Relaxed crystal structures

Mg3Ru2O7 (C2/m), relaxed in r2SCAN:
{"group": "C2/m", "cell": {"a": 17.676, "b": 3.899, "c": 4.059, "beta": 98.01}, "sites": [["Mg", "2a", 0, 0, 0], ["Mg", "4i", 0.1796, 0, 0.1277], ["Ru", "4i", 0.3938, 0, 0.3451], ["O", "2d", 0, 0.5, 0.5], ["O", "4i", 0.0932, 0, 0.7373], ["O", "4i", 0.2876, 0, 0.2532], ["O", "4i", 0.3828, 0, 0.8368]]}

Ca3Ru2O7 (I4/mmm), relaxed in r2SCAN:
{"group": "I4/mmm", "cell": {"a": 3.889, "c": 19.442}, "sites": [["Ca", "2a", 0, 0, 0], ["Ca", "4e", 0, 0, 0.1844], ["Ru", "4e", 0, 0, 0.3993], ["O", "2b", 0, 0, 0.5], ["O", "4e", 0, 0, 0.2984], ["O", "8g", 0, 0.5, 0.0988]]}

Ra3Ru2O7 (I4/mmm), relaxed in r2SCAN:
{"group": "I4/mmm", "cell": {"a": 4.091, "c": 21.799}, "sites": [["Ra", "2a", 0, 0, 0], ["Ra", "4e", 0, 0, 0.1827], ["Ru", "4e", 0, 0, 0.4066], ["O", "2b", 0, 0, 0.5], ["O", "4e", 0, 0, 0.3155], ["O", "8g", 0, 0.5, 0.0945]]}

RaRuO3 (Pm-3m), relaxed in r2SCAN:
{"group": "Pm-3m", "cell": {"a": 4.073}, "sites": [["Ra", "1a", 0, 0, 0], ["Ru", "1b", 0.5, 0.5, 0.5], ["O", "3c", 0, 0.5, 0.5]]}

Ba3Ru2O7 (I4/mmm), relaxed in r2SCAN+U:
{"group": "I4/mmm", "cell": {"a": 4.031, "c": 21.268}, "sites": [["Ba", "2a", 0, 0, 0], ["Ba", "4e", 0, 0, 0.1832], ["Ru", "4e", 0, 0, 0.4047], ["O", "2b", 0, 0, 0.5], ["O", "4e", 0, 0, 0.3109], ["O", "8g", 0, 0.5, 0.0952]]}
